Relaxed surfaces of HfZr (P-6m2)

Miller indices refer to the conventional cell with roughly a = 5.0 Å, c = 6.2 Å. A slab's termination, or an adsorbate's site, needn't be the most stable one. Unless it was free, the lattice is the bulk crystal's, which may come from another functional.

A (0001) slab with Zr2 beyond the crystal's formula (4 Hf and 6 Zr atoms), relaxed in r2SCAN:
10
Lattice="5.0008 0 0 -2.5004 4.3308 0 0 0 24.3188" pbc="T T F"
Zr 0 0 7.64
Hf 2.5 1.444 9.042
Zr 0 2.887 9.053
Hf 0 0 10.589
Zr 2.5 1.444 12.159
Zr 0 2.887 12.159
Hf 0 0 13.73
Hf 2.5 1.444 15.277
Zr 0 2.887 15.266
Zr 0 0 16.679

A (0001) slab with Zr4 beyond the crystal's formula (3 Hf and 7 Zr atoms), relaxed in r2SCAN:
10
Lattice="5.0008 0 0 -2.5004 4.3308 0 0 0 24.381" pbc="T T F"
Zr 0 0 7.666
Zr 2.5 1.444 9.09
Zr 0 2.887 9.07
Hf 0 0 10.645
Hf 2.5 1.444 12.191
Zr 0 2.887 12.191
Hf 0 0 13.736
Zr 2.5 1.444 15.291
Zr 0 2.887 15.311
Zr 0 0 16.716

A (0001) slab (10 Hf and 10 Zr atoms), relaxed in r2SCAN:
20
Lattice="5.0008 0 0 0 8.6616 0 0 0 24.3188" pbc="T T F"
Zr 0 8.66 7.635
Hf 2.5 4.333 7.679
Hf 2.5 1.45 9.036
Hf 0 5.77 9.04
Zr 2.5 7.214 9.048
Zr 0 2.892 9.05
Hf 0 0.001 10.585
Hf 2.5 4.331 10.589
Zr 2.5 1.443 12.159
Zr 0 2.887 12.159
Zr 0 5.777 12.159
Zr 2.5 7.22 12.159
Hf 0 0.001 13.734
Hf 2.5 4.331 13.73
Hf 2.5 1.45 15.283
Zr 0 2.892 15.269
Hf 0 5.77 15.279
Zr 2.5 7.214 15.271
Hf 2.5 4.333 16.64
Zr 0 8.66 16.684

A (0001) slab with Zr4 beyond the crystal's formula (8 Hf and 12 Zr atoms), relaxed in r2SCAN:
20
Lattice="5.0008 0 0 0 8.6616 0 0 0 24.381" pbc="T T F"
Zr 0 0.001 7.66
Hf 2.5 4.331 7.704
Zr 2.5 1.449 9.083
Zr 0 2.892 9.068
Zr 0 5.77 9.086
Zr 2.5 7.214 9.063
Hf 0 0 10.642
Hf 2.5 4.331 10.644
Hf 2.5 1.444 12.191
Zr 0 2.887 12.191
Hf 0 5.776 12.191
Zr 2.5 7.22 12.191
Hf 0 0 13.739
Hf 2.5 4.331 13.737
Zr 2.5 1.449 15.298
Zr 0 2.892 15.313
Zr 0 5.77 15.295
Zr 2.5 7.214 15.318
Zr 0 0.001 16.721
Hf 2.5 4.331 16.677

A (0001) slab with Hf2 beyond the crystal's formula (6 Hf and 4 Zr atoms), relaxed in r2SCAN:
10
Lattice="5.0008 0 0 -2.5004 4.3308 0 0 0 24.3188" pbc="T T F"
Hf 0 0 7.677
Hf 2.5 1.444 9.037
Zr 0 2.887 9.049
Hf 0 0 10.588
Zr 2.5 1.444 12.159
Zr 0 2.887 12.159
Hf 0 0 13.731
Hf 2.5 1.444 15.282
Zr 0 2.887 15.269
Hf 0 0 16.642

A (0001) slab (5 Hf and 5 Zr atoms), relaxed in r2SCAN:
10
Lattice="5.0008 0 0 -2.5004 4.3308 0 0 0 24.381" pbc="T T F"
Hf 0 0 7.702
Zr 2.5 1.444 9.083
Zr 0 2.887 9.065
Hf 0 0 10.644
Hf 2.5 1.444 12.191
Zr 0 2.887 12.191
Hf 0 0 13.737
Zr 2.5 1.444 15.298
Zr 0 2.887 15.316
Hf 0 0 16.679
